Relaxed point defects in Zn2Sn2As3N (C2)

Each is one defect in a periodic cell, named by the atoms that it adds and removes. Nearby atoms may have rearranged, and its site needn't be the most stable one. Unless it was free, the lattice is the bulk crystal's, which may come from another functional.

Sn in place of one As atom (As17N6Sn13Zn12, charge -1), loosely relaxed in r2SCAN:
48
Lattice="-3.7021 8.4308 -4.9865 3.7021 8.4308 4.9865 4.9516 0 -9.9917" pbc="T T T"
As 2.352 6.809 -11.075
As 2.388 12.393 -11.044
Zn 0.523 8.406 -10.908
Sn 4.947 4.227 -9.994
As 4.948 15.336 -9.995
Zn 3.073 5.719 -8.977
Zn 3.193 11.227 -9.041
As 1.348 9.606 -8.902
Sn 5.384 2.364 -7.998
Sn 5.409 7.995 -8.017
Sn 5.438 13.638 -8.035
N 3.676 1.166 -7.454
N 3.754 12.431 -7.506
N 3.676 6.861 -7.435
Sn 1.999 2.398 -6.961
Sn 2.028 13.595 -6.962
Sn 1.98 8.061 -6.925
As -0.102 6.78 -6.095
As 6.11 9.576 -6.115
As -0.109 12.428 -6.075
Zn 4.317 11.232 -5.963
Zn 4.267 5.61 -5.932
Zn -1.91 8.42 -5.947
As 2.47 4.088 -4.998
As 2.475 9.785 -5.002
As 2.472 15.283 -4.998
Zn 0.673 5.614 -4.064
Zn 6.854 8.42 -4.05
Zn 0.634 11.23 -4.031
As 5.045 6.78 -3.903
As -1.16 9.573 -3.882
As 5.057 12.43 -3.921
Sn 2.961 8.062 -3.073
Sn 2.947 2.397 -3.035
Sn 2.92 13.595 -3.034
N 1.268 6.859 -2.562
N 1.269 1.165 -2.544
N 1.194 12.432 -2.489
Sn -0.438 2.365 -1.999
Sn -0.463 7.995 -1.978
Sn -0.492 13.639 -1.962
As 3.599 9.605 -1.096
Zn 1.873 5.717 -1.02
Zn 1.757 11.229 -0.954
As -0.001 9.67 -0.002
Zn 4.422 8.405 0.912
As 2.591 6.811 1.079
As 2.557 12.393 1.051

Sn in place of one Zn atom (As18N6Sn13Zn11, charge +2), relaxed in r2SCAN:
48
Lattice="-3.7021 8.4308 -4.9865 3.7021 8.4308 4.9865 4.9516 0 -9.9917" pbc="T T T"
As 2.538 6.642 -11.112
As 2.39 12.418 -11.085
Sn 0.585 8.328 -10.823
Zn 3.241 11.243 -9.121
Zn 3.195 5.565 -8.947
As 1.352 9.691 -8.743
Sn 5.405 13.605 -8.118
Sn 5.456 2.423 -8.047
Sn 5.427 8.014 -7.998
N 3.723 1.188 -7.478
N 3.724 6.821 -7.471
N 3.723 12.422 -7.529
Sn 1.989 13.572 -7.058
Sn 1.973 2.421 -6.956
Sn 2.022 7.971 -6.889
As -0.12 6.801 -6.075
As 6.074 9.621 -6.078
As -0.096 12.417 -6.067
Zn -1.934 8.431 -5.958
Zn 4.251 11.234 -5.97
Zn 4.288 5.618 -5.927
As 2.466 4.117 -5.012
As 2.476 9.728 -4.99
As 2.297 15.246 -5.002
Zn 6.855 8.428 -4.088
Zn 0.678 5.645 -4.047
Zn 0.69 11.238 -4.036
As 5.043 6.81 -3.924
As -1.133 9.605 -3.936
As 5.05 12.406 -3.937
Sn 2.856 2.453 -3.023
Sn 2.951 8.023 -3.033
Sn 2.967 13.6 -2.99
N 1.204 1.222 -2.489
N 1.239 6.839 -2.505
N 1.238 12.443 -2.497
Sn -0.503 2.418 -1.954
Sn -0.416 8.08 -1.984
Sn -0.466 13.639 -1.977
As 3.601 9.611 -1.1
Zn 1.799 5.644 -0.961
Zn 1.798 11.255 -0.947
As 0.01 4.109 -0.004
As 0.041 9.705 0.018
As -0.015 15.348 -0.023
Zn 4.294 8.493 0.965
As 2.556 6.79 1.084
As 2.588 12.422 1.077
